Relaxed structures: amorphous SiO2/HfO2 with an oxide layer of 75% Ca and 25% U

Each slab has the added oxide between SiO2 below and HfO2 above. Learned potentials melted, quenched and relaxed it. DFT then relaxed only its middle, for up to 12 steps.

A slab (Ca6Hf24O108Si24U2), relaxed in r2SCAN:
164
Lattice="10.5 0 0 0 10.5 0 0 0 29" pbc="T T F"
O 10.183 8.895 5.089
O 0.717 1.18 5.312
O 10.373 3.712 5.438
O 9.416 6.224 5.36
O 7.665 4.291 5.709
O 4.187 0.811 5.806
Si 0.645 10.102 5.784
O 5.076 3.48 5.852
Si 9.2 7.764 5.855
O 7.568 8.087 5.908
O 2.205 9.547 5.939
O 2.51 2.918 5.988
Si 9.216 4.729 6.013
Si 0.905 2.618 6.114
O 4.89 8.663 6.262
Si 3.995 2.358 6.38
O 5.842 6.102 6.419
Si 6.223 4.49 6.457
Si 3.746 9.859 6.48
Si 6.169 7.696 6.717
O 10.27 10.38 7.117
O 9.73 7.758 7.389
O 9.373 4.705 7.644
O 0.59 2.769 7.734
O 4.166 2.169 8.001
O 6.368 3.982 7.985
Si 9.988 9.17 8.131
O 3.679 10.112 8.1
O 6.127 0.39 8.282
O 6.428 7.874 8.341
Si 10.389 3.931 8.656
Si 4.596 0.791 8.763
O 0.977 9.071 8.751
O 8.571 9.499 8.808
Si 6.928 9.441 8.88
O 1.144 4.929 9.034
O 3.884 5.096 8.955
Si 5.378 4.45 9.259
Si 2.479 5.527 9.716
O 2.334 7.139 9.857
O 9.76 3.354 10
O 6.272 5.487 10.109
Si 1.562 8.53 10.152
O 5.055 3.201 10.33
O 4.497 0.639 10.368
O 8.384 1.165 10.486
O 6.693 9.538 10.482
O 2.532 9.569 10.906
Si 8.864 2.602 11.133
O 0.216 8.459 11.051
O 2.561 4.953 11.237
Si 7.547 0.084 11.379
O 7.551 3.557 11.371
Si 6.973 5.111 11.54
Si 3.619 0.003 11.622
O 7.886 6.186 12.163
O 3.169 1.428 12.287
U 5.1 2.715 12.31
O 8.574 9.629 12.299
O 6.669 1.024 12.371
O 9.588 2.285 12.512
O 5.676 4.656 12.513
Si 10.136 9.018 12.451
O 4.444 9.703 12.747
Si 2.231 5.16 12.803
O 0.441 10.171 13.202
O 0.624 5.028 13.261
O 10.061 7.632 13.331
Ca 1.112 2.18 13.412
O 2.252 6.716 13.363
O 3.062 3.937 13.478
Si 0.664 6.568 13.954
Ca 8.664 0.796 14.095
O 5.247 2.534 14.14
Ca 7.567 7.257 14.057
Si 4.821 9.281 14.318
O 5.47 7.816 14.407
O 5.924 10.365 14.953
O 2.706 1.693 15.203
Ca 1.489 9.992 15.232
O 0.034 1.426 15.323
O 3.534 9.239 15.283
O 0.583 6.836 15.502
O 8.385 9.037 15.616
U 3.5 3.282 15.724
O 8.26 6.24 15.893
O 1.732 4.203 15.996
O 4.444 4.845 16.124
O 8.197 1.357 16.324
Ca 4.279 7.275 16.378
Hf 9.46 7.564 16.644
Hf 6.996 10.132 16.581
Si 9.745 1.8 16.683
O 0.391 9.107 16.94
O 9.925 3.332 17.214
O 5.847 8.724 17.52
Ca 7.943 4.644 17.577
O 3.076 3.296 17.939
O 10.196 0.936 18.023
O 6.067 3.384 17.984
Hf 1.148 4.556 17.962
O 10.16 5.991 17.991
O 6.094 0.694 18.126
O 2.844 5.885 18.123
O 6.01 6.093 18.073
O 2.827 0.646 18.199
O 2.908 8.624 18.218
O 8.47 8.033 18.539
Hf 1.196 9.899 18.536
Hf 4.617 4.627 18.593
Hf 4.512 9.91 18.636
Hf 6.508 7.347 19.449
O 1.014 3.196 19.469
O 8.179 3.224 19.496
Hf 6.42 2.106 19.595
Hf 2.816 2.07 19.701
Hf 2.815 7.192 19.706
Hf 9.7 2.016 19.764
Hf 9.863 6.999 19.752
O 0.879 8.39 19.782
O 4.791 8.417 19.92
O 4.56 3.193 20.027
O 1.126 5.882 20.14
O 1.095 0.709 20.203
O 4.51 0.689 20.196
O 8.1 0.773 20.177
O 4.492 5.928 20.18
O 8.041 6.109 20.181
O 2.826 1.889 21.823
O 6.325 1.887 21.823
O 9.832 1.891 21.825
O 2.824 7.139 21.822
O 6.329 7.136 21.819
O 9.836 7.141 21.822
O 2.822 4.611 22.02
O 6.325 4.609 22.016
O 9.826 4.612 22.016
O 2.827 9.862 22.023
O 6.326 9.859 22.017
O 9.828 9.862 22.022
Hf 1.077 0.477 22.309
Hf 4.575 0.475 22.308
Hf 8.075 0.474 22.308
Hf 1.075 5.729 22.306
Hf 4.573 5.724 22.302
Hf 8.074 5.724 22.304
Hf 2.822 3.139 23.408
Hf 6.323 3.137 23.408
Hf 9.825 3.141 23.409
Hf 2.826 8.388 23.408
Hf 6.326 8.385 23.406
Hf 9.829 8.39 23.41
O 1.076 1.847 23.781
O 4.574 1.842 23.781
O 8.072 1.842 23.78
O 1.072 4.289 23.835
O 4.574 4.283 23.829
O 8.074 4.285 23.831
O 1.076 7.095 23.782
O 4.577 7.09 23.775
O 8.077 7.092 23.775
O 1.078 9.537 23.838
O 4.578 9.532 23.833
O 8.074 9.534 23.834

A slab (Ca6Hf24O108Si24U2), relaxed in r2SCAN:
164
Lattice="10.5 0 0 0 10.5 0 0 0 29" pbc="T T F"
O 1.71 0.561 5.195
O 2.025 3.406 5.322
O 8.828 3.955 5.634
O 2.77 6.049 5.585
O 9.518 6.581 5.575
O 4.935 7.755 5.698
O 2.35 8.626 5.703
O 10.242 9.147 5.669
Si 1.447 2 5.916
O 10.325 1.927 6.039
Si 1.227 9.735 6.038
O 7.623 1.511 6.144
Si 3.375 7.465 6.153
O 7.717 8.217 6.249
Si 2.111 4.739 6.299
Si 8.882 2.516 6.411
Si 9.522 5.212 6.417
Si 9.323 7.994 6.357
Si 6.15 8.318 6.669
O 0.576 4.932 6.797
O 5.924 9.937 6.762
Si 6.875 0.625 7.31
O 2.175 1.933 7.373
O 3.033 4.495 7.594
O 1.116 10.161 7.628
O 8.635 5.38 7.785
O 3.365 7.484 7.779
O 9.944 7.774 7.863
O 8.842 2.826 8.008
O 5.944 7.46 8.049
O 8.086 10.448 8.155
O 5.98 1.523 8.302
Si 1.67 0.915 8.525
Si 8.258 4.146 8.76
Si 4.543 7.228 8.868
O 6.67 3.954 8.983
Si 3.421 4.409 9.144
Si 5.811 2.66 9.425
O 4.269 3.077 9.414
O 2.825 0.258 9.487
O 0.8 1.81 9.546
O 4.293 5.734 9.476
Si 9.816 8.018 9.463
Si 7.79 10.069 9.726
O 8.345 8.569 9.816
O 6.192 9.877 9.819
O 2.117 4.127 10.099
O 4.301 8.191 10.129
O 8.978 4.181 10.196
O 9.963 6.598 10.236
O 0.26 9.081 10.293
Si 1.487 2.754 10.694
O 8.205 0.604 10.895
O 6.201 2.208 10.899
Si 5.26 9.208 10.912
Si 2.933 0.3 11.101
O 2.53 1.815 11.564
O 4.41 10.401 11.618
O 0.334 3.05 11.737
Si 9.399 3.763 11.692
Si 9.757 6.631 11.848
Si 7.323 1.601 11.93
Si 0.524 9.149 11.95
O 2.053 9.758 11.963
O 6.022 8.485 12.104
O 8.342 7.281 12.209
O 8.293 2.849 12.355
O 0.455 7.556 12.414
O 9.698 5.152 12.527
Si 7.004 7.571 13.041
O 10.24 10.032 12.997
O 6.664 1.012 13.222
O 6.221 6.327 13.651
Ca 1.267 1.041 14.046
Ca 5.402 9.976 14.124
O 7.293 8.528 14.323
O 0.074 2.715 14.627
Ca 9.73 4.769 15.061
O 1.26 8.023 15.071
Ca 9.484 9.203 15.197
O 4.506 8.096 15.261
O 4.538 0.435 15.84
O 8.114 3.307 15.791
O 7.901 6.252 15.824
U 6.181 7.054 15.804
O 0.486 0.27 15.935
Ca 6.296 2.003 15.867
O 1.241 5.489 15.938
U 2.594 6.99 15.853
O 8.119 0.43 16.016
O 4.146 5.713 15.991
Hf 9.542 1.947 16.13
O 6.539 8.612 17.142
O 2.595 8.853 17.411
O 10.093 3.434 17.523
O 5.812 3.464 17.625
O 9.638 8.919 17.593
Hf 4.248 10.335 17.738
O 2.571 0.936 17.828
O 2.688 3.716 17.848
Ca 7.922 4.752 17.761
O 9.836 6.114 17.832
O 5.998 6.154 17.78
O 6.159 0.773 17.904
O 2.655 6.281 17.939
O 9.632 0.95 18.018
Hf 0.881 10.185 17.957
Hf 7.934 10.184 18.049
Hf 4.378 4.773 18.224
Hf 0.955 4.891 18.17
O 4.532 8.688 19.11
Hf 9.646 7.484 19.252
Hf 2.644 2.29 19.381
Hf 6.143 2.257 19.354
Hf 9.683 2.382 19.444
O 7.913 3.31 19.404
Hf 6.241 7.464 19.364
Hf 2.712 7.684 19.386
O 0.943 8.7 19.413
O 7.859 8.688 19.436
O 4.341 0.911 19.696
O 0.903 3.499 19.699
O 4.414 3.452 19.74
O 7.874 0.843 19.814
O 0.93 0.909 19.767
O 0.955 6.191 19.817
O 4.424 6.182 19.817
O 7.895 6.207 19.778
O 2.656 2.055 21.46
O 6.156 2.062 21.465
O 9.65 2.059 21.454
O 2.665 7.304 21.455
O 6.171 7.31 21.459
O 9.655 7.305 21.45
O 2.663 10.028 21.647
O 9.658 10.031 21.644
O 2.661 4.776 21.656
O 6.16 4.783 21.662
O 9.66 4.777 21.651
O 6.161 10.032 21.654
Hf 0.909 0.644 21.933
Hf 4.411 0.647 21.945
Hf 7.909 0.651 21.939
Hf 0.91 5.89 21.937
Hf 4.411 5.895 21.944
Hf 7.913 5.898 21.941
Hf 2.657 3.305 23.047
Hf 9.656 3.307 23.043
Hf 2.662 8.558 23.038
Hf 6.166 8.56 23.044
Hf 9.661 8.559 23.034
Hf 6.158 3.312 23.052
O 0.901 2.01 23.408
O 4.404 2.013 23.421
O 7.909 2.017 23.417
O 0.91 7.262 23.403
O 4.416 7.263 23.414
O 7.921 7.266 23.416
O 0.908 4.453 23.471
O 4.405 4.456 23.476
O 7.91 4.461 23.472
O 0.912 9.704 23.458
O 4.411 9.704 23.468
O 7.914 9.71 23.465

A slab (Ca6Hf24O108Si24U2), relaxed in r2SCAN:
164
Lattice="10.5 0 0 0 10.5 0 0 0 29" pbc="T T F"
O 8.546 9.016 5.213
O 9.991 1.163 5.41
O 8.214 6.169 5.443
O 1.482 3.083 5.839
O 9.409 3.753 5.856
O 6.736 4.058 6.039
Si 7.879 7.685 5.977
Si 9.007 10.452 5.965
O 2.165 5.665 6.122
O 6.249 7.796 6.132
O 7.59 0.715 6.182
Si 10.462 2.546 6.2
Si 8.198 4.75 6.286
O 3.49 7.952 6.426
O 4.088 3.887 6.46
Si 2.477 4.132 6.607
O 5.176 10.099 6.648
Si 4.969 8.501 6.87
Si 2.273 7.023 7.021
Si 5.566 3.624 7.088
O 0.841 7.789 7.07
Si 6.334 0.602 7.2
O 9.816 9.944 7.29
O 5.664 2.043 7.4
O 8.616 7.689 7.415
O 10.492 2.224 7.782
Si 10.016 8.405 7.791
O 8.33 4.993 7.903
O 2.137 4.033 8.192
O 5.89 4.426 8.487
O 2.608 6.528 8.546
O 4.992 8.235 8.459
O 6.987 0.029 8.565
Si 7.31 4.896 9.167
Si 0.441 1.771 9.286
O 0.017 8.355 9.339
O 2.054 1.623 9.437
Si 2.492 5.125 9.354
O 10.218 0.412 9.793
O 7.319 6.377 9.855
Si 4.365 8.736 9.901
O 3.881 10.261 9.873
Si 7.078 10.03 10.08
O 7.739 3.741 10.183
O 3.857 4.905 10.205
O 8.37 9.136 10.204
O 10.273 2.855 10.299
O 1.287 5.102 10.395
Si 9.963 9.451 10.399
O 5.986 8.767 10.614
Si 2.933 0.915 10.661
O 3.329 7.862 10.765
O 7.059 0.769 11.056
Si 9.043 3.498 11.094
Si 6.837 7.231 11.146
O 4.076 1.894 11.316
O 9.523 4.95 11.678
Si 4.425 5.288 11.681
O 5.575 6.422 11.668
O 1.915 0.479 11.761
Si 0.679 5.229 11.895
O 10.274 9.241 11.956
O 0.977 6.853 12.206
Si 2.556 7.414 12.206
O 8.527 2.54 12.322
O 7.837 7.621 12.307
O 5.045 4.017 12.409
O 3.261 5.983 12.54
Si 7.48 1.264 12.562
Si 4.647 2.479 12.726
O 0.998 4.118 12.98
O 6.053 1.757 13.168
O 2.775 8.631 13.198
Ca 1.292 1.782 13.429
O 8.116 0.118 13.472
U 9.381 8.39 13.698
O 3.571 2.406 13.932
Ca 9.316 4.153 14.138
O 9.427 6.513 14.37
O 10.102 2.16 14.875
O 7.138 4.221 14.946
O 2.557 0.255 15.049
O 0.522 8.58 14.98
O 3.253 6.968 15.095
O 8.068 8.542 15.113
U 2.764 8.836 15.367
Ca 7.068 0.017 15.654
Ca 7.449 6.373 15.772
O 5.452 1.542 16.009
Hf 3.526 2.034 15.986
O 4.779 9.401 16.017
Hf 6.497 3.291 16.438
O 4.333 3.848 16.377
O 9.672 4.519 16.369
O 5.4 6.619 16.627
Hf 10.101 2.626 16.744
Ca 0.172 6.557 16.728
Hf 3.577 5.708 16.836
O 1.655 2.115 16.893
O 8.083 2.063 17.041
O 2.34 7.362 17.222
O 1.753 4.857 17.508
O 2.591 9.84 17.544
O 7.791 7.505 17.792
O 6.893 4.658 17.888
Hf 4.771 10.154 17.854
O 6.676 0.132 18.023
O 3.865 1.487 18.187
O 10.2 0.869 18.32
Hf 5.877 6.84 18.524
O 0.216 8.23 18.602
Hf 1.746 1.001 18.668
O 4.357 5.519 18.713
O 9.897 3.341 18.913
O 4.611 8.411 18.854
Hf 8.264 0.973 19.038
Hf 2.215 8.141 19.069
O 9.82 5.852 19.192
Hf 8.294 4.467 19.338
Hf 1.009 4.596 19.287
Hf 8.954 7.844 19.385
Ca 4.387 3.412 19.62
O 2.034 2.812 19.785
O 7.33 2.662 19.851
O 1.94 6.292 19.919
O 8.08 9.647 19.855
O 2.004 9.931 19.939
O 7.328 6.274 19.955
O 3.454 0.974 21.528
O 8.706 0.976 21.537
O 3.453 4.478 21.53
O 8.703 4.479 21.537
O 3.455 7.977 21.528
O 8.705 7.975 21.535
O 0.926 0.981 21.727
O 6.178 0.983 21.727
O 0.925 4.481 21.725
O 6.177 4.482 21.728
O 0.927 7.98 21.727
O 6.179 7.982 21.729
Hf 2.04 2.732 22.012
Hf 7.292 2.732 22.019
Hf 2.041 6.231 22.013
Hf 7.293 6.232 22.021
Hf 2.042 9.731 22.013
Hf 7.294 9.732 22.02
Hf 4.705 0.98 23.113
Hf 9.958 0.981 23.12
Hf 4.705 4.481 23.114
Hf 9.958 4.48 23.119
Hf 4.705 7.981 23.114
Hf 9.958 7.98 23.119
O 0.604 2.732 23.541
O 3.411 2.729 23.483
O 5.852 2.731 23.541
O 8.662 2.732 23.492
O 0.605 6.23 23.539
O 3.413 6.232 23.484
O 5.852 6.231 23.542
O 8.663 6.232 23.495
O 0.604 9.732 23.54
O 3.412 9.729 23.486
O 5.852 9.733 23.541
O 8.664 9.728 23.494

A slab (Ca6Hf24O108Si24U2), relaxed in r2SCAN:
164
Lattice="10.5 0 0 0 10.5 0 0 0 29" pbc="T T F"
O 1.194 2.421 5.144
O 9.444 0.815 5.503
O 1.853 4.984 5.527
O 3.773 2.955 5.569
O 1.628 7.661 5.622
O 3.962 6.274 5.848
O 5.391 8.342 5.778
O 7.312 9.922 5.803
O 5.031 0.62 5.918
Si 2.246 3.444 5.862
O 1.341 10.381 5.923
Si 0.433 1.247 5.966
O 9.752 8.802 6.092
Si 2.404 6.354 6.217
O 6.418 5.698 6.349
Si 0.856 8.887 6.36
Si 5.823 9.786 6.391
Si 8.786 10.09 6.355
Si 4.861 2.137 6.476
O 6.269 3.005 6.488
Si 5.295 6.881 6.491
Si 6.443 4.4 7.341
O 0.125 1.775 7.469
O 2.088 3.343 7.46
O 2.34 6.485 7.846
O 4.353 1.982 8.027
O 1.108 8.76 7.958
O 5.719 9.681 8.02
O 8.699 10.322 7.971
O 5.27 7.155 8.093
O 5.158 4.375 8.336
Si 0.986 2.712 8.449
O 7.704 4.504 8.372
Si 1.553 7.498 8.859
Si 5.941 8.342 8.949
Si 4.281 3.236 9.069
O 0.121 3.906 9.096
O 7.524 8.145 9.141
O 0.36 6.58 9.427
Si 8.45 9.505 9.364
O 1.831 1.79 9.513
O 3.103 4.205 9.706
Si 7.684 4.406 10.027
Si 0.067 5.167 10.144
O 2.443 8.044 10.1
O 4.986 8.641 10.214
O 9.74 9.012 10.188
O 4.458 2.248 10.373
O 7.816 2.849 10.404
O 7.507 10.376 10.368
O 9.01 5.168 10.596
Si 2.959 1.617 10.686
O 6.363 5.001 10.838
Si 3.534 8.979 10.85
O 3.149 0.043 10.955
Si 2.705 4.243 11.282
O 1.254 5.019 11.323
O 9.92 1.726 11.666
Si 8.516 2.395 11.817
Si 9.929 8.62 11.792
O 2.508 2.708 11.853
Si 7.401 10.267 11.981
O 3.88 5.087 12.066
Si 5.532 5.352 12.226
O 9.885 7.086 12.216
O 0.811 9.222 12.342
O 3.682 8.43 12.392
O 7.421 1.293 12.522
O 5.814 6.951 12.462
O 6.054 9.588 12.511
O 8.701 9.478 12.551
O 8.306 3.547 12.925
Ca 1.641 7.199 13.001
Si 5.2 8.326 13.051
Ca 0.087 0.552 13.373
O 6.12 4.718 13.563
Ca 8.521 5.827 13.605
O 5.1 2.335 13.859
U 6.817 2.722 14.483
O 1.243 2.031 14.573
O 5.132 8.441 14.637
O 10.228 4.741 14.654
O 9.159 1.646 14.962
O 1.682 7.167 15.124
Ca 3.264 2.621 15.252
O 9.116 7.215 15.39
O 6.486 0.863 15.544
O 7.771 3.863 15.668
U 10.453 2.914 15.792
O 3.524 0.56 15.939
Hf 0.211 6.227 15.937
Hf 5.143 9.906 15.98
O 1.621 4.105 16.286
Ca 7.894 7.495 17.339
O 6.505 9.406 17.439
O 1.01 1.837 17.451
O 9.343 5.5 17.499
Ca 7.736 0.83 17.633
O 9.196 2.681 17.552
O 3.99 9.227 17.575
O 3.566 2.615 17.661
O 6.417 2.658 17.722
O 6.582 5.76 17.714
O 3.825 6.027 17.725
O 1.283 6.172 17.822
O 1.404 9.384 17.781
Hf 2.658 0.594 17.866
Hf 7.789 4.186 18.099
Hf 2.686 4.397 18.116
Hf 2.7 7.709 18.185
O 9.481 7.773 18.963
O 9.424 0.506 19.099
O 4.12 0.638 19.235
Hf 10.43 2.278 19.25
Hf 5.169 2.446 19.26
Hf 10.353 5.9 19.279
Hf 5.324 5.996 19.269
Hf 0.092 9.399 19.332
Hf 5.438 9.39 19.273
O 4.128 4.243 19.544
O 1.323 4.119 19.571
O 9.281 4.12 19.607
O 4.102 7.731 19.597
O 1.428 0.738 19.729
O 6.572 0.66 19.703
O 6.622 7.699 19.703
O 6.62 4.2 19.782
O 1.423 7.696 19.8
O 0.234 2.43 21.386
O 5.484 2.429 21.388
O 0.233 5.932 21.385
O 5.483 5.931 21.387
O 0.233 9.432 21.384
O 5.482 9.429 21.385
O 2.762 2.423 21.582
O 8.011 2.424 21.583
O 2.761 5.921 21.582
O 8.012 5.922 21.584
O 2.761 9.423 21.582
O 8.011 9.423 21.581
Hf 1.648 0.673 21.871
Hf 6.898 0.672 21.87
Hf 1.649 4.173 21.87
Hf 6.899 4.174 21.871
Hf 1.649 7.673 21.868
Hf 6.899 7.673 21.87
Hf 4.234 2.422 22.972
Hf 9.485 2.423 22.972
Hf 4.234 5.922 22.971
Hf 9.485 5.923 22.97
Hf 4.234 9.421 22.97
Hf 9.484 9.423 22.971
O 0.28 0.678 23.344
O 5.53 0.674 23.342
O 0.28 4.178 23.34
O 5.529 4.177 23.343
O 0.28 7.678 23.341
O 5.529 7.677 23.343
O 3.089 0.672 23.396
O 8.339 0.673 23.395
O 3.088 4.171 23.397
O 8.339 4.173 23.399
O 3.089 7.671 23.394
O 8.34 7.673 23.396

A slab (Ca6Hf24O108Si24U2), relaxed in r2SCAN:
164
Lattice="10.5 0 0 0 10.5 0 0 0 29" pbc="T T F"
O 4.05 3.231 5.326
O 6.595 4.036 5.399
O 1.349 4.02 5.578
O 7.47 6.649 5.589
O 6.12 1.372 5.736
O 5.039 7.69 5.744
O 3.249 5.728 5.809
Si 5.555 2.891 5.911
O 6.96 9.418 5.946
O 9.084 4.483 5.997
Si 2.902 4.169 6.059
Si 7.578 5.099 6.163
Si 6.583 7.89 6.225
O 8.576 0.774 6.417
Si 0.034 3.964 6.563
Si 3.808 7.034 6.573
Si 7.029 0.372 6.672
O 2.605 8.134 6.683
O 0.534 10.145 6.915
O 0.008 2.388 6.951
Si 9.966 0.881 7.227
O 5.448 2.96 7.517
O 2.979 3.756 7.65
Si 1.488 8.949 7.568
O 6.995 5.216 7.698
O 0.316 5.029 7.754
O 6.71 7.757 7.85
O 4.504 6.445 7.947
O 0.514 7.755 8.124
O 6.599 0.377 8.296
Si 6.077 6.374 8.416
Si 4.164 3.02 8.474
O 2.411 9.719 8.654
O 9.461 0.794 8.757
Si 0.559 6.25 8.765
O 3.743 1.508 8.882
Si 7.91 0.643 9.44
Si 2.688 0.491 9.62
O 1.898 5.937 9.602
O 9.77 6.292 9.725
O 4.513 3.888 9.803
O 6.288 6.299 9.976
O 1.513 1.428 10.161
O 7.23 1.797 10.311
O 8.136 9.885 10.518
O 3.338 10.274 10.961
Si 2.001 6.158 11.21
Si 9.686 6.393 11.327
Si 4.429 4.169 11.41
O 2.053 7.779 11.386
Ca 5.433 0.961 11.459
Si 0.589 1.34 11.529
O 9.908 2.354 11.512
Si 6.81 6.065 11.461
O 0.131 10.253 11.506
O 8.334 5.489 11.569
O 4.537 8.14 11.564
O 3.235 5.253 11.733
Si 9.206 9.518 11.712
O 9.526 7.927 11.765
Ca 8.046 3.169 11.938
O 0.569 5.765 11.909
Si 3.126 8.884 11.867
O 5.855 4.859 11.988
O 4.42 2.812 12.224
O 6.835 7.434 12.273
O 1.511 1.561 12.88
Si 5.506 8.121 12.859
O 5.773 9.702 13.154
O 8.713 9.878 13.231
O 6.781 1.643 13.252
O 2.993 9.201 13.42
O 4.899 7.228 14.04
Si 1.588 2.498 14.216
O 8.219 3.825 14.153
O 8.579 6.559 14.168
O 0.572 3.733 14.297
U 7.117 0.225 14.506
O 3.111 2.552 14.644
Ca 5.131 3.404 14.557
Si 8.096 5.288 14.947
Ca 9.691 8.216 14.864
O 2.428 6.07 15.046
Ca 3.132 0.3 15.053
U 3.329 7.621 15.437
O 0.865 1.6 15.474
Hf 9.567 3.032 15.479
O 6.551 5.193 15.499
O 7.348 9.051 15.536
O 8.372 1.381 15.626
O 5.563 1.292 15.688
O 1.498 8.849 15.666
O 4.481 9.12 16
O 9.238 4.934 16.121
Ca 0.901 5.393 17.101
O 4.86 6.85 17.127
O 10.107 7.512 17.112
O 4.971 3.578 17.202
O 2.519 0.108 17.361
O 2.26 3.467 17.383
O 7.437 6.98 17.429
Hf 6.237 8.56 17.369
Hf 1.246 1.748 17.536
Hf 6.294 1.895 17.503
O 7.488 3.512 17.451
Hf 6.233 5.234 17.549
O 2.31 7.238 17.478
O 10.099 2.926 17.556
Hf 0.962 8.88 17.739
O 7.024 10.471 17.65
O 10.318 0.216 17.819
Hf 3.604 3.606 18.83
Hf 8.958 7.045 18.836
O 4.789 8.845 18.805
O 4.831 1.629 18.864
O 10.038 5.347 18.94
Hf 3.64 6.929 18.939
Hf 8.844 3.74 18.95
Hf 8.669 10.354 18.952
Hf 3.639 10.485 19.02
O 4.852 5.272 19.102
O 7.852 1.776 19.333
O 7.5 5.269 19.344
O 7.476 8.684 19.322
O 10.014 8.738 19.287
O 2.233 1.754 19.4
O 2.38 5.291 19.378
O 2.271 8.86 19.419
O 3.458 0.025 21.042
O 8.707 0.026 21.036
O 3.456 3.521 21.043
O 8.705 3.523 21.038
O 3.453 7.02 21.037
O 8.703 7.021 21.031
O 0.928 0.024 21.236
O 6.175 0.021 21.233
O 0.926 3.522 21.237
O 6.175 3.52 21.236
O 0.922 7.022 21.226
O 6.173 7.021 21.225
Hf 2.042 1.774 21.527
Hf 7.291 1.771 21.52
Hf 2.039 5.274 21.521
Hf 7.289 5.272 21.515
Hf 2.039 8.771 21.518
Hf 7.289 8.771 21.513
Hf 4.704 0.019 22.627
Hf 9.953 0.021 22.624
Hf 4.703 3.52 22.628
Hf 9.95 3.522 22.626
Hf 4.702 7.019 22.621
Hf 9.95 7.022 22.618
O 3.405 1.774 23.007
O 5.848 1.768 23.047
O 8.654 1.774 22.998
O 0.595 5.275 23.044
O 3.404 5.275 22.998
O 5.847 5.272 23.042
O 8.652 5.277 22.994
O 0.597 8.769 23.043
O 3.405 8.77 22.993
O 5.849 8.767 23.043
O 8.655 8.773 22.988
O 0.596 1.772 23.05

A slab (Ca6Hf24O108Si24U2), relaxed in r2SCAN:
164
Lattice="10.5 0 0 0 10.5 0 0 0 29" pbc="T T F"
O 5.556 5.339 5.315
O 2.915 6.08 5.342
O 4.749 7.971 5.436
O 3.831 10.454 5.355
O 6.627 9.704 5.459
O 1.243 9.675 5.59
Si 4.431 6.442 5.821
O 7.293 3.114 5.867
O 9.223 9.119 5.857
Si 5.069 9.499 5.894
O 1.045 4.351 5.976
O 0.517 7.113 5.974
Si 2.395 0.167 6.153
O 1.891 1.73 6.208
Si 1.555 5.878 6.232
O 9.864 2.401 6.279
Si 6.113 4.17 6.314
Si 0.204 8.68 6.366
Si 7.862 9.688 6.535
Si 0.844 2.901 6.712
Si 8.362 2.306 6.845
O 4.822 3.277 6.786
O 8.015 0.734 7.024
O 4.457 6.346 7.435
O 5.171 9.845 7.494
O 2.683 10.059 7.64
O 6.718 4.893 7.652
O 1.917 5.953 7.813
O 7.599 8.615 7.75
O 0.293 8.938 7.973
O 8.348 3.036 8.316
O 0.941 3.118 8.326
Si 4.509 2.993 8.366
Si 3.371 5.82 8.498
Si 4.021 10.445 8.475
O 3.85 1.557 8.565
Si 7.117 3.914 8.896
O 3.652 4.265 8.915
O 9.777 5.19 9.107
O 5.882 2.926 9.215
Si 7.873 8.643 9.345
O 0.278 0.715 9.442
Si 0.275 9.592 9.468
Si 0.325 4.01 9.555
O 3.432 6.669 9.828
O 7.998 7.103 9.78
O 4.154 9.738 9.91
O 9.23 9.262 9.974
O 6.775 9.566 10.083
Si 8.682 5.736 10.191
O 7.487 4.657 10.257
O 10.119 2.947 10.559
O 1.257 4.873 10.663
O 1.161 9.134 10.713
Si 0.45 1.553 10.859
O 5.563 7.548 10.931
Si 5.42 9.168 10.86
O 2.007 1.872 11.101
Si 4.284 6.579 11.215
O 9.402 5.788 11.643
O 4.474 5.155 11.843
Ca 2.809 10.351 11.911
Si 0.455 5.439 12.011
O 10.361 0.867 12.214
O 3.443 7.597 12.18
O 5.085 9.882 12.222
Ca 3.032 3.516 12.261
Ca 9.928 9.17 12.383
O 0.925 6.917 12.544
O 0.738 4.384 13.181
Si 2.327 7.354 13.281
O 3.564 1.564 13.418
O 2.121 8.846 13.862
O 7.551 10.215 14.092
Ca 10.479 2.264 14.155
O 2.742 6.107 14.247
Ca 5.42 10.424 14.268
O 9.856 9.182 14.781
Si 2.941 1.696 14.9
O 1.59 0.759 15.061
O 2.346 3.244 15.058
O 7.458 7.195 15.207
Si 8.602 10.157 15.265
O 9.344 1.062 15.642
O 10.15 4.205 15.645
U 1.341 5.217 15.551
U 6.208 5.934 15.609
O 0.805 7.178 15.609
Hf 1.255 9.351 15.647
O 4.83 7.446 15.733
O 4.09 0.991 15.814
O 5.118 4.433 15.774
O 8.115 9.731 16.801
Ca 9.227 7.572 17.025
O 2.742 5.579 17.148
O 2.722 9.243 17.115
O 7.813 5.468 17.161
O 0.178 9.567 17.429
O 0.181 2.445 17.646
O 2.928 2.477 17.648
O 8.148 2.47 17.59
O 0.165 5.707 17.572
O 5.326 9.501 17.618
O 5.413 2.433 17.702
O 5.323 5.997 17.732
Hf 4.205 7.804 17.699
Hf 9.372 0.794 17.763
Hf 4.15 0.773 17.864
Hf 4.147 4.098 17.926
Hf 9.356 4.09 17.874
O 7.833 7.691 18.851
O 2.684 7.581 19.038
Hf 1.531 2.393 19.121
Hf 6.814 2.414 19.122
Hf 1.464 5.918 19.113
Hf 6.842 5.936 19.116
Hf 1.413 9.311 19.056
Hf 6.747 9.385 19.09
O 2.635 0.511 19.182
O 7.914 0.545 19.188
O 7.969 4.24 19.404
O 2.692 4.251 19.364
O 0.129 0.64 19.52
O 5.421 4.185 19.544
O 5.364 7.738 19.537
O 5.404 0.691 19.566
O 0.136 4.138 19.567
O 0.218 7.659 19.562
O 1.298 2.415 21.209
O 6.548 2.415 21.207
O 1.3 5.915 21.211
O 6.55 5.917 21.209
O 1.302 9.41 21.213
O 6.55 9.413 21.209
O 4.022 2.423 21.403
O 9.271 2.414 21.401
O 4.02 5.926 21.405
O 9.272 5.918 21.405
O 4.022 9.421 21.404
O 9.274 9.415 21.404
Hf 5.137 0.671 21.69
Hf 10.388 0.666 21.691
Hf 5.137 4.174 21.691
Hf 10.387 4.167 21.691
Hf 5.139 7.672 21.693
Hf 10.391 7.667 21.696
Hf 2.551 2.421 22.793
Hf 7.799 2.414 22.791
Hf 2.551 5.922 22.797
Hf 7.802 5.916 22.794
Hf 2.554 9.419 22.798
Hf 7.803 9.415 22.794
O 1.256 0.671 23.166
O 3.698 0.673 23.215
O 6.504 0.669 23.165
O 8.947 0.665 23.216
O 1.255 4.172 23.167
O 3.698 4.173 23.217
O 6.505 4.17 23.165
O 8.947 4.164 23.215
O 1.26 7.666 23.172
O 3.703 7.674 23.224
O 6.51 7.667 23.167
O 8.952 7.667 23.222
